Relaxed point defects in CsGaS2 (C2/c)

Each is one defect in a periodic cell, named by the atoms that it adds and removes. Nearby atoms may have rearranged, and its site needn't be the most stable one. Unless it was free, the lattice is the bulk crystal's, which may come from another functional.

Ga in place of one Cs atom (Cs11Ga13S24, charge +1, atomic moments summing to 0.6 μB), loosely relaxed in r2SCAN+rVV10:
48
Lattice="0 -12.1519 0 0.9951 -6.0759 -10.8312 10.9983 -6.0759 -0.0325" pbc="T T T"
S 2.237 -17.101 -10.374
S 5.499 -10.971 -10.326
S 9.766 -17.346 -10.166
Cs 7.826 -13.836 -9.565
Ga 3.904 -12.454 -9.619
Ga 7.809 -18.361 -9.476
Ga 11.461 -12.165 -9.539
Cs 3.982 -7.887 -9.441
S 2.009 -11.29 -8.787
S 6.222 -16.975 -8.663
S 9.839 -10.784 -8.704
Ga 10.986 -18.972 -8.582
S 4.555 -13.476 -7.69
S 8.568 -19.379 -7.56
S 0.901 -7.296 -7.605
Cs 2.805 -16.459 -6.876
Ga 2.854 -12.241 -6.865
Cs 6.614 -10.348 -6.943
Ga 10.229 -12.009 -6.834
Ga 6.739 -18.074 -6.74
Cs 10.133 -16.126 -6.468
S 0.978 -13.346 -6.126
S 8.417 -13.172 -6.025
S 5.083 -7.287 -5.987
S 3.362 -10.957 -5.085
S 7.196 -16.923 -4.852
S 10.78 -10.873 -4.937
Ga 1.643 -12.159 -4.166
Cs 5.449 -13.889 -4.067
Ga 9.081 -12.144 -4.09
Cs 1.815 -7.799 -4.15
Ga 5.488 -6.088 -4.069
Cs 9.054 -7.853 -3.975
S 3.728 -4.867 -3.306
S 11.041 -16.975 -3.233
S 7.48 -10.906 -3.007
S 2.232 -13.477 -2.414
S 9.665 -13.528 -2.369
S 5.991 -7.274 -2.189
Cs 4.26 -10.475 -1.454
Cs 0.621 -4.407 -1.47
Ga 0.627 -12.191 -1.387
Ga 4.19 -6.088 -1.425
Cs 8.021 -16.469 -1.275
Ga 8.065 -12.337 -1.332
S 2.514 -7.472 -0.704
S 6.256 -13.459 -0.482
S 9.931 -7.373 -0.531
